Relaxed structures: F-43m ThNiSn(110) on P42/mnm TiO2(110)

2 cells of ThNiSn(110) on 3 of TiO2(110), with [001] along [1-10]; the film is strained by −0.8% and −4.1% in the plane and +2.8% along its normal. The learned potential PET-MAD placed the film on the substrate, for up to three pairs of terminations. DFT then relaxed up to 6 Å on each side of the interface, with the rest of the substrate held and the rest of the film rigid, and the same atoms of each slab alone.

The interface (20 Ni, 72 O, 20 Sn, 20 Th and 36 Ti atoms), relaxed in r2SCAN+rVV10:
168
Lattice="0 6.4877 0 -8.8722 0 0 0 0 56" pbc="T T F"
O -8.862 6.484 7.044
O -5.905 6.484 7.044
O -2.947 6.484 7.044
Ti -7.375 0.003 8.106
Ti -4.418 0.003 8.106
Ti -1.461 0.003 8.106
O -7.389 2.026 8.172
O -4.431 2.026 8.172
O -1.474 2.026 8.172
O -7.388 4.46 8.178
O -4.43 4.46 8.178
O -1.473 4.46 8.178
Ti -8.869 3.245 8.5
Ti -5.911 3.245 8.5
Ti -2.954 3.245 8.5
O -5.915 0.003 9.583
O -2.957 0.003 9.583
O 0 0.003 9.583
O -5.915 3.242 10.297
O -2.957 3.242 10.297
O 0 3.242 10.297
Ti -8.861 6.487 11.435
Ti -5.903 6.487 11.435
Ti -2.946 6.487 11.435
O -7.394 1.298 11.544
O -4.436 1.298 11.544
O -1.479 1.298 11.544
O -7.394 5.187 11.543
O -4.437 5.187 11.543
O -1.48 5.187 11.543
Ti -7.394 3.243 11.655
Ti -4.437 3.243 11.655
Ti -1.479 3.243 11.655
O -5.915 3.244 12.831
O -2.957 3.244 12.831
O 0 3.244 12.831
O -5.915 0 13.535
O -2.957 0 13.535
O 0 0 13.535
Ti -7.394 0 14.805
Ti -4.436 0 14.805
Ti -1.479 0 14.805
O -7.394 1.974 14.805
O -4.436 1.974 14.805
O -1.479 1.974 14.805
Ti -5.915 3.244 14.805
Ti -2.957 3.244 14.805
Ti 0 3.244 14.805
O -7.394 4.514 14.805
O -4.436 4.514 14.805
O -1.479 4.514 14.805
O -5.915 0 16.075
O -2.957 0 16.075
O 0 0 16.075
O -5.915 3.244 16.779
O -2.957 3.244 16.779
O 0 3.244 16.779
Ti -5.915 0 18.049
Ti -2.957 0 18.049
Ti 0 0 18.049
O -7.394 1.27 18.049
O -4.436 1.27 18.049
O -1.479 1.27 18.049
Ti -7.394 3.244 18.049
Ti -4.436 3.244 18.049
Ti -1.479 3.244 18.049
O -7.394 5.218 18.049
O -4.436 5.218 18.049
O -1.479 5.218 18.049
O -5.915 3.244 19.319
O -2.957 3.244 19.319
O 0 3.244 19.319
O -5.915 0 20.023
O -2.957 0 20.023
O 0 0 20.023
Ti -7.411 0.014 21.22
Ti -4.422 0.015 21.221
Ti -8.865 3.261 21.243
Ti -2.964 3.262 21.242
Ti -1.481 0.044 21.287
O -7.391 1.968 21.269
O -4.438 1.968 21.269
O -1.478 1.972 21.277
Ti -5.915 3.224 21.319
O -7.393 4.528 21.353
O -4.435 4.528 21.354
O -1.478 4.532 21.373
O -8.857 0.083 22.643
O -5.914 0.056 22.592
O -2.971 0.084 22.644
O -8.833 3.094 23.269
O -5.914 3.105 23.342
O -2.993 3.094 23.267
Ti -1.478 3.289 24.42
Ti -5.915 6.358 24.367
Ti -8.834 6.468 24.469
Ti -2.993 6.469 24.471
Ti -7.445 3.202 24.571
Ti -4.379 3.204 24.57
O -7.428 5.133 24.594
O -4.399 5.134 24.595
O -1.478 5.171 24.581
O -1.475 1.194 24.901
O -7.281 1.181 25.002
O -4.548 1.182 25.003
O -2.902 3.138 25.848
O -0.053 3.146 25.848
O -5.912 3.412 25.956
Th -5.888 1.648 27.323
Th -1.467 1.986 27.267
Sn -5.894 4.994 27.604
Sn -1.456 5.332 27.565
Ni -8.08 6.441 27.762
Ni -3.704 6.438 27.767
Sn -8.107 1.645 29.791
Sn -3.682 1.641 29.797
Ni -5.894 3.222 29.753
Th -8.133 4.878 29.873
Th -3.655 4.874 29.872
Ni -1.458 3.196 29.951
Th -5.894 1.63 32.216
Th -1.458 1.63 32.216
Sn -5.894 4.853 32.215
Sn -1.458 4.853 32.215
Ni -8.113 6.46 32.215
Ni -3.676 6.46 32.215
Sn -8.112 1.609 34.593
Sn -3.676 1.609 34.593
Ni -5.894 3.216 34.594
Ni -1.458 3.216 34.594
Th -8.112 4.874 34.594
Th -3.676 4.874 34.594
Th -5.894 1.63 36.972
Th -1.458 1.63 36.972
Sn -5.894 4.853 36.971
Sn -1.458 4.853 36.971
Ni -8.113 6.46 36.972
Ni -3.676 6.46 36.972
Sn -8.112 1.609 39.35
Sn -3.676 1.609 39.35
Ni -5.894 3.216 39.35
Ni -1.458 3.216 39.35
Th -8.112 4.874 39.35
Th -3.676 4.874 39.35
Th -5.894 1.63 41.728
Th -1.458 1.63 41.728
Sn -5.894 4.853 41.728
Sn -1.458 4.853 41.728
Ni -8.113 6.46 41.728
Ni -3.676 6.46 41.728
Sn -8.112 1.609 44.106
Sn -3.676 1.609 44.106
Ni -5.894 3.216 44.106
Ni -1.458 3.216 44.106
Th -8.112 4.874 44.106
Th -3.676 4.874 44.106
Th -5.896 1.66 46.51
Th -1.46 1.66 46.51
Sn -5.894 4.894 46.467
Sn -1.458 4.894 46.467
Ni -8.116 6.455 46.497
Ni -3.68 6.455 46.497
Ni -5.902 3.247 48.624
Ni -1.466 3.247 48.624
Th -8.118 4.958 48.807
Th -3.682 4.958 48.807
Sn -8.12 1.715 48.961
Sn -3.683 1.715 48.961

The strained slab of F-43m ThNiSn(110) alone (20 Ni, 20 Sn and 20 Th atoms), relaxed in r2SCAN+rVV10:
60
Lattice="0 6.4877 0 -8.8722 0 0 0 0 35.84" pbc="T T F"
Th -5.884 1.825 7.238
Th -1.448 1.825 7.237
Sn -5.884 5.106 7.172
Sn -1.448 5.106 7.173
Ni -8.102 0.166 7.536
Ni -3.666 0.166 7.535
Ni -5.884 3.255 9.541
Ni -1.448 3.256 9.541
Sn -8.102 1.76 9.605
Sn -3.665 1.76 9.605
Th -8.102 5.011 9.593
Th -3.666 5.011 9.593
Ni -8.102 0.083 11.974
Ni -3.666 0.083 11.974
Th -5.883 1.741 11.974
Th -1.447 1.741 11.974
Sn -5.883 4.964 11.974
Sn -1.447 4.964 11.974
Sn -8.101 1.72 14.352
Sn -3.665 1.72 14.352
Ni -5.884 3.327 14.352
Ni -1.448 3.327 14.352
Th -8.101 4.985 14.352
Th -3.665 4.985 14.352
Ni -8.102 0.083 16.73
Ni -3.666 0.083 16.73
Th -5.883 1.741 16.73
Th -1.447 1.741 16.73
Sn -5.883 4.964 16.73
Sn -1.447 4.964 16.73
Sn -8.101 1.72 19.108
Sn -3.665 1.72 19.108
Ni -5.884 3.327 19.108
Ni -1.448 3.327 19.108
Th -8.101 4.985 19.108
Th -3.665 4.985 19.108
Ni -8.102 0.083 21.486
Ni -3.666 0.083 21.486
Th -5.883 1.741 21.487
Th -1.447 1.741 21.487
Sn -5.883 4.964 21.486
Sn -1.447 4.964 21.486
Sn -8.101 1.72 23.864
Sn -3.665 1.72 23.864
Ni -5.884 3.327 23.864
Ni -1.448 3.327 23.864
Th -8.101 4.985 23.865
Th -3.665 4.985 23.865
Sn -5.884 5.004 26.225
Sn -1.447 5.004 26.225
Ni -8.106 0.078 26.256
Ni -3.67 0.078 26.256
Th -5.886 1.771 26.268
Th -1.45 1.771 26.268
Ni -5.891 3.358 28.383
Ni -1.455 3.358 28.383
Th -8.107 5.068 28.565
Th -3.671 5.068 28.565
Sn -8.109 1.826 28.72
Sn -3.673 1.826 28.72
